Relaxed structures: Pm-3n Mo3Si(100) on R-3 CaMgC2O6(10-14)

3 cells of Mo3Si(100) on 2 of CaMgC2O6(10-14), with [010] along [1-210]; the film is strained by +4.3% and −1.8% in the plane and −0.4% along its normal. The learned potential PET-MAD placed the film on the substrate, for up to three pairs of terminations. DFT then relaxed up to 6 Å on each side of the interface, with the rest of the substrate held and the rest of the film rigid, and the same atoms of each slab alone.

The interface (28 C, 14 Ca, 14 Mg, 45 Mo, 84 O and 15 Si atoms), relaxed in r2SCAN+rVV10:
200
Lattice="4.7992 0 0 0 15.2844 0 0 0 44.8" pbc="T T F"
O 1.958 5.859 6.623
O 1.958 13.501 6.623
O 3.328 2.175 6.763
O 3.328 9.817 6.763
O 1.221 2.719 7.289
C 2.479 6.805 7.27
O 3.774 6.945 7.303
O 1.221 10.361 7.289
C 2.479 14.448 7.27
O 3.774 14.587 7.303
Ca 0.036 4.792 7.413
Ca 0.036 12.434 7.413
Mg 0.034 1.049 7.531
C 2.5 2.836 7.453
Mg 0.034 8.691 7.531
C 2.5 10.479 7.453
O 1.75 7.634 7.964
O 1.75 15.276 7.964
O 2.934 3.701 8.32
O 2.934 11.343 8.32
O 4.312 1.306 9.459
O 4.312 8.948 9.459
O 0.768 5.149 9.613
O 0.768 12.791 9.613
C 0.018 2.209 10.225
O 3.528 5.79 10.226
C 0.018 9.852 10.225
O 3.528 13.432 10.226
Ca 2.375 0.209 10.254
O 1.291 2.314 10.314
Mg 2.41 4.046 10.263
C 0.003 5.873 10.349
Ca 2.375 7.852 10.254
O 1.291 9.956 10.314
Mg 2.41 11.689 10.263
C 0.003 13.515 10.349
O 4.052 2.958 10.925
O 4.052 10.6 10.925
O 0.518 6.713 11.168
O 0.518 14.355 11.168
O 1.889 4.351 12.254
O 1.889 11.993 12.254
O 3.17 0.5 12.503
O 3.17 8.142 12.503
O 1.119 1.141 13.112
Ca 0 3.229 13.142
C 2.4 5.221 13.057
Mg 0 7.05 13.142
O 1.119 8.783 13.112
Ca 0 10.871 13.142
C 2.4 12.863 13.057
Mg 0 14.693 13.142
C 2.4 1.238 13.228
O 3.68 5.318 13.173
C 2.4 8.88 13.228
O 3.68 12.96 13.173
O 1.63 5.959 13.782
O 1.63 13.601 13.782
O 2.91 2.108 14.031
O 2.91 9.75 14.031
O 4.288 7.364 15.116
O 4.288 15.007 15.116
O 0.77 3.513 15.365
O 0.77 11.156 15.365
C 0 0.593 15.919
C 0 8.235 15.919
O 1.281 0.689 16.035
Mg 2.4 2.422 16.004
O 3.518 4.155 15.974
Ca 2.4 6.243 16.004
O 1.281 8.331 16.035
Mg 2.4 10.064 16.004
O 3.518 11.797 15.974
Ca 2.4 13.885 16.004
C 0 4.251 16.09
C 0 11.894 16.09
O 4.029 1.331 16.644
O 4.029 8.973 16.644
O 0.511 5.122 16.893
O 0.511 12.764 16.893
O 1.889 2.736 17.978
O 1.889 10.378 17.978
O 3.17 6.527 18.227
O 3.17 14.169 18.227
C 2.4 3.606 18.781
O 1.119 7.168 18.836
C 2.4 11.249 18.781
O 1.119 14.811 18.836
Ca 0 1.615 18.866
O 3.68 3.703 18.897
Mg 0 5.436 18.866
Ca 0 9.257 18.866
O 3.68 11.345 18.897
Mg 0 13.078 18.866
C 2.4 7.265 18.952
C 2.4 14.907 18.952
O 1.63 4.344 19.506
O 1.63 11.987 19.506
O 2.91 0.493 19.755
O 2.91 8.136 19.755
O 4.279 5.763 20.865
O 4.263 13.41 20.859
O 0.788 1.929 21.048
O 0.741 9.512 21.105
O 3.532 2.534 21.633
Mg 2.425 0.776 21.686
Ca 2.399 4.595 21.723
C 4.783 6.601 21.697
O 3.497 10.181 21.692
C 0.009 14.26 21.662
O 1.293 14.336 21.713
C 0.004 2.638 21.77
O 1.262 6.688 21.834
Mg 2.385 8.438 21.761
C 4.775 10.267 21.808
Ca 2.406 12.282 21.751
O 4.009 7.317 22.435
O 4.076 14.991 22.419
O 0.481 3.506 22.598
O 0.488 11.15 22.592
O 1.771 1.154 23.525
O 1.823 8.842 23.745
O 3.054 4.804 24.024
O 3.169 12.638 24.069
C 2.335 1.866 24.408
O 1.045 13.173 24.418
O 3.602 2.002 24.465
C 2.409 9.67 24.527
O 3.688 9.752 24.534
Mg 4.731 3.681 24.568
O 0.988 5.4 24.622
Mg 0.003 11.447 24.574
C 2.292 13.411 24.588
C 2.261 5.578 24.673
Ca 4.791 7.591 24.668
Ca 0.042 0.04 24.767
O 2.624 14.485 25.226
O 1.56 2.417 25.296
O 2.725 6.573 25.342
O 1.692 10.416 25.32
Mo 2.089 2.014 27.501
Mo 2.186 7.148 27.54
Mo 2.199 14.768 27.503
Si 4.473 3.336 27.567
Si 4.564 8.405 27.566
Mo 2.131 9.657 27.552
Si 4.609 13.445 27.555
Mo 2.112 4.572 27.706
Mo 2.179 12.202 27.685
Mo 4.549 0.754 28.411
Mo 4.561 5.87 28.48
Mo 4.538 10.912 28.473
Si 2.152 0.748 29.858
Mo 0.944 3.284 29.895
Mo 3.345 3.285 29.905
Si 2.154 5.879 29.881
Mo 0.957 8.399 29.894
Mo 3.344 8.396 29.895
Si 2.15 10.92 29.882
Mo 0.959 13.497 29.898
Mo 3.36 13.495 29.894
Mo 4.552 0.745 30.965
Mo 4.549 5.85 30.983
Mo 4.555 10.944 30.983
Mo 2.152 2.025 32.276
Si 4.553 3.297 32.276
Mo 2.153 4.568 32.276
Mo 2.152 7.12 32.276
Si 4.553 8.392 32.276
Mo 2.153 9.663 32.276
Mo 2.152 12.215 32.276
Si 4.553 13.486 32.276
Mo 2.153 14.758 32.276
Mo 4.554 0.747 33.457
Mo 4.554 5.842 33.457
Mo 4.554 10.937 33.457
Si 2.155 0.752 34.693
Mo 0.947 3.297 34.706
Mo 3.358 3.295 34.708
Si 2.155 5.847 34.693
Mo 0.947 8.392 34.706
Mo 3.358 8.39 34.708
Si 2.155 10.941 34.693
Mo 0.947 13.487 34.706
Mo 3.358 13.485 34.708
Mo 4.555 0.748 35.92
Mo 4.555 5.843 35.92
Mo 4.555 10.938 35.92
Mo 2.154 2.011 37.063
Mo 2.155 4.579 37.063
Mo 2.154 7.106 37.063
Mo 2.155 9.673 37.063
Mo 2.154 12.2 37.063
Mo 2.155 14.768 37.063
Si 4.553 3.296 37.236
Si 4.553 8.39 37.236
Si 4.553 13.485 37.236
Mo 4.548 0.74 38.213
Mo 4.548 5.835 38.213
Mo 4.548 10.93 38.213

The strained slab of Pm-3n Mo3Si(100) alone (45 Mo and 15 Si atoms), relaxed in r2SCAN+rVV10:
60
Lattice="4.7992 0 0 0 15.2844 0 0 0 24" pbc="T T F"
Si 4.567 3.242 6.602
Si 4.567 8.337 6.602
Si 4.567 13.431 6.602
Mo 2.167 1.985 6.758
Mo 2.167 4.499 6.758
Mo 2.167 7.08 6.758
Mo 2.167 9.594 6.758
Mo 2.167 12.175 6.758
Mo 2.167 14.689 6.758
Mo 4.567 0.695 7.564
Mo 4.567 5.789 7.564
Mo 4.567 10.884 7.564
Si 2.167 0.695 9.009
Mo 0.96 3.243 9.023
Mo 3.374 3.242 9.023
Si 2.167 5.79 9.009
Mo 0.96 8.338 9.023
Mo 3.374 8.337 9.023
Si 2.167 10.885 9.009
Mo 0.96 13.433 9.023
Mo 3.374 13.432 9.023
Mo 4.566 0.696 10.104
Mo 4.566 5.79 10.104
Mo 4.566 10.885 10.104
Mo 2.166 1.971 11.4
Si 4.566 3.242 11.4
Mo 2.167 4.514 11.4
Mo 2.166 7.066 11.4
Si 4.566 8.337 11.4
Mo 2.167 9.609 11.4
Mo 2.166 12.161 11.4
Si 4.566 13.432 11.4
Mo 2.167 14.704 11.4
Mo 4.568 0.693 12.581
Mo 4.568 5.788 12.581
Mo 4.568 10.883 12.581
Si 2.169 0.698 13.817
Mo 0.961 3.243 13.83
Mo 3.372 3.241 13.832
Si 2.169 5.792 13.817
Mo 0.961 8.337 13.83
Mo 3.372 8.336 13.832
Si 2.169 10.887 13.817
Mo 0.961 13.432 13.83
Mo 3.372 13.431 13.832
Mo 4.569 0.694 15.044
Mo 4.569 5.788 15.044
Mo 4.569 10.883 15.044
Mo 2.168 1.956 16.187
Mo 2.169 4.524 16.187
Mo 2.168 7.051 16.187
Mo 2.169 9.619 16.187
Mo 2.168 12.146 16.187
Mo 2.169 14.714 16.187
Si 4.567 3.241 16.36
Si 4.567 8.336 16.36
Si 4.567 13.431 16.36
Mo 4.562 0.685 17.337
Mo 4.562 5.78 17.337
Mo 4.562 10.875 17.337

The interface (28 C, 14 Ca, 14 Mg, 45 Mo, 84 O and 15 Si atoms), relaxed in r2SCAN+rVV10:
200
Lattice="4.7992 0 0 0 15.2844 0 0 0 44.8" pbc="T T F"
O 1.958 5.859 6.775
O 1.958 13.501 6.775
O 3.328 2.175 6.915
O 3.328 9.817 6.915
O 1.221 2.719 7.441
C 2.479 6.805 7.422
O 1.221 10.361 7.441
C 2.479 14.448 7.422
O 3.774 6.945 7.455
O 3.774 14.587 7.455
C 2.5 2.836 7.605
Ca 0.036 4.792 7.565
C 2.5 10.479 7.605
Ca 0.036 12.434 7.565
Mg 0.034 1.049 7.683
Mg 0.034 8.691 7.683
O 1.75 7.634 8.116
O 1.75 15.276 8.116
O 2.934 3.701 8.472
O 2.934 11.343 8.472
O 4.312 1.306 9.611
O 4.312 8.948 9.611
O 0.768 5.149 9.765
O 0.768 12.791 9.765
Ca 2.375 0.209 10.406
C 0.018 2.209 10.377
Mg 2.41 4.046 10.415
O 3.528 5.79 10.378
Ca 2.375 7.852 10.406
C 0.018 9.852 10.377
Mg 2.41 11.689 10.415
O 3.528 13.432 10.378
O 1.291 2.314 10.466
C 0.003 5.873 10.501
O 1.291 9.956 10.466
C 0.003 13.515 10.501
O 4.052 2.958 11.077
O 4.052 10.6 11.077
O 0.518 6.713 11.32
O 0.518 14.355 11.32
O 1.889 4.351 12.406
O 1.889 11.993 12.406
O 3.17 0.5 12.655
O 3.17 8.142 12.655
C 2.4 5.221 13.209
C 2.4 12.863 13.209
O 1.119 1.141 13.264
Ca 0 3.229 13.294
O 3.68 5.318 13.325
Mg 0 7.05 13.294
O 1.119 8.783 13.264
Ca 0 10.871 13.294
O 3.68 12.96 13.325
Mg 0 14.693 13.294
C 2.4 1.238 13.38
C 2.4 8.88 13.38
O 1.63 5.959 13.934
O 1.63 13.601 13.934
O 2.91 2.108 14.183
O 2.91 9.75 14.183
O 4.288 7.364 15.268
O 4.288 15.007 15.268
O 0.77 3.513 15.517
O 0.77 11.156 15.517
C 0 0.593 16.071
O 3.518 4.155 16.126
C 0 8.235 16.071
O 3.518 11.797 16.126
O 1.281 0.689 16.187
Mg 2.4 2.422 16.157
C 0 4.251 16.242
Ca 2.4 6.243 16.157
O 1.281 8.331 16.187
Mg 2.4 10.064 16.157
C 0 11.894 16.242
Ca 2.4 13.885 16.157
O 4.029 1.331 16.796
O 4.029 8.973 16.796
O 0.511 5.122 17.045
O 0.511 12.764 17.045
O 1.889 2.736 18.13
O 1.889 10.378 18.13
O 3.17 6.527 18.379
O 3.17 14.169 18.379
C 2.4 3.606 18.933
C 2.4 11.249 18.933
Ca 0 1.615 19.018
O 3.68 3.703 19.049
Mg 0 5.436 19.018
O 1.119 7.168 18.988
Ca 0 9.257 19.018
O 3.68 11.345 19.049
Mg 0 13.078 19.018
O 1.119 14.811 18.988
C 2.4 7.265 19.104
C 2.4 14.907 19.104
O 1.63 4.344 19.658
O 1.63 11.987 19.658
O 2.91 0.493 19.907
O 2.91 8.136 19.907
O 4.261 5.761 20.998
O 4.272 13.402 21.053
O 0.837 9.65 21.197
O 0.749 1.869 21.27
C 0.016 6.609 21.8
Mg 2.434 8.421 21.816
O 3.559 10.155 21.812
Mg 2.401 0.735 21.927
O 3.496 2.498 21.87
Ca 2.414 4.617 21.895
O 1.3 6.676 21.856
Ca 2.387 12.174 21.851
C 0.002 14.221 21.896
C 4.773 2.615 21.967
C 0.026 10.288 21.964
O 1.287 14.278 22
O 4.083 7.358 22.539
O 0.463 3.527 22.736
O 4.061 14.949 22.653
O 0.473 11.121 22.837
O 1.744 8.787 23.605
O 1.819 1.136 23.886
O 2.968 12.254 24.125
O 3.098 5.03 24.215
C 2.307 2.038 24.649
C 2.221 9.436 24.574
Mg 4.709 3.896 24.683
O 1.001 5.583 24.69
O 3.475 9.616 24.734
O 3.572 2.188 24.782
C 2.257 5.844 24.766
C 2.316 13.106 24.805
Ca 0.002 7.677 24.853
Mg 4.691 11.264 24.869
Ca 4.784 0.114 25.025
O 1.033 13.03 24.988
O 1.493 2.771 25.339
O 2.64 6.921 25.328
O 2.927 14.096 25.366
O 1.37 9.817 25.49
Mo 2.186 8.558 27.312
Mo 2.204 3.426 27.37
Mo 2.08 13.68 27.372
Si 4.559 8.513 28.335
Si 4.561 3.41 28.357
Si 4.511 13.615 28.416
Mo 0.903 0.84 28.513
Mo 3.357 0.859 28.519
Mo 3.378 5.947 28.502
Mo 0.932 5.954 28.51
Mo 0.918 11.106 28.52
Mo 3.359 11.099 28.515
Mo 2.139 3.41 29.692
Mo 2.146 8.526 29.653
Mo 2.127 13.619 29.713
Si 2.133 0.875 30.878
Mo 4.532 2.16 30.883
Mo 4.535 4.693 30.872
Si 2.141 5.982 30.862
Mo 4.541 7.255 30.863
Mo 4.54 9.784 30.859
Si 2.142 11.053 30.875
Mo 4.538 12.344 30.882
Mo 4.536 14.887 30.895
Mo 2.136 3.428 32.12
Mo 2.14 8.516 32.113
Mo 2.138 13.609 32.13
Mo 0.941 0.875 33.295
Mo 3.335 0.875 33.295
Si 4.537 3.422 33.295
Mo 0.941 5.97 33.295
Mo 3.335 5.97 33.295
Si 4.537 8.517 33.295
Mo 0.941 11.065 33.295
Mo 3.335 11.065 33.295
Si 4.537 13.612 33.295
Mo 2.138 3.422 34.547
Mo 2.138 8.516 34.547
Mo 2.138 13.611 34.547
Si 2.14 0.876 35.666
Mo 4.538 2.153 35.661
Mo 4.538 4.694 35.661
Si 2.14 5.971 35.666
Mo 4.538 7.248 35.661
Mo 4.538 9.789 35.661
Si 2.14 11.066 35.666
Mo 4.538 12.343 35.661
Mo 4.538 14.883 35.661
Mo 2.138 3.421 37.086
Mo 2.138 8.516 37.086
Mo 2.138 13.611 37.086
Mo 0.889 0.875 37.893
Mo 3.387 0.867 37.895
Mo 0.889 5.97 37.893
Mo 3.387 5.962 37.895
Mo 0.889 11.065 37.893
Mo 3.387 11.057 37.895
Si 4.536 3.421 38.02
Si 4.536 8.516 38.02
Si 4.536 13.611 38.02

The strained slab of Pm-3n Mo3Si(100) alone (45 Mo and 15 Si atoms), relaxed in r2SCAN+rVV10:
60
Lattice="4.7992 0 0 0 15.2844 0 0 0 24" pbc="T T F"
Mo 2.152 3.35 6.705
Mo 2.153 8.439 6.708
Mo 2.153 13.538 6.707
Si 4.552 3.35 7.675
Si 4.552 8.445 7.676
Si 4.553 13.537 7.675
Mo 0.929 0.799 7.83
Mo 3.376 0.799 7.83
Mo 0.929 5.9 7.828
Mo 3.376 5.9 7.827
Mo 0.929 10.991 7.828
Mo 3.376 10.991 7.827
Mo 2.152 3.35 8.988
Mo 2.152 8.445 8.993
Mo 2.152 13.538 8.992
Si 2.152 0.802 10.183
Mo 4.552 2.083 10.19
Mo 4.552 4.615 10.189
Si 2.152 5.898 10.182
Mo 4.552 7.178 10.191
Mo 4.552 9.71 10.191
Si 2.152 10.99 10.182
Mo 4.552 12.273 10.19
Mo 4.552 14.804 10.191
Mo 2.152 3.351 11.441
Mo 2.152 8.444 11.445
Mo 2.152 13.538 11.443
Mo 0.956 0.802 12.61
Mo 3.349 0.802 12.609
Si 4.552 3.349 12.61
Mo 0.956 5.897 12.61
Mo 3.349 5.897 12.609
Si 4.552 8.444 12.61
Mo 0.956 10.991 12.61
Mo 3.349 10.992 12.609
Si 4.552 13.538 12.61
Mo 2.152 3.348 13.862
Mo 2.152 8.443 13.862
Mo 2.152 13.538 13.862
Si 2.154 0.803 14.981
Mo 4.553 2.08 14.976
Mo 4.553 4.62 14.976
Si 2.154 5.898 14.981
Mo 4.553 7.175 14.976
Mo 4.553 9.715 14.976
Si 2.154 10.992 14.981
Mo 4.553 12.27 14.976
Mo 4.553 14.81 14.976
Mo 2.152 3.348 16.401
Mo 2.152 8.443 16.401
Mo 2.152 13.537 16.401
Mo 0.903 0.802 17.208
Mo 3.402 0.793 17.21
Mo 0.903 5.896 17.208
Mo 3.402 5.888 17.21
Mo 0.903 10.991 17.208
Mo 3.402 10.983 17.21
Si 4.551 3.348 17.335
Si 4.551 8.443 17.335
Si 4.551 13.537 17.335
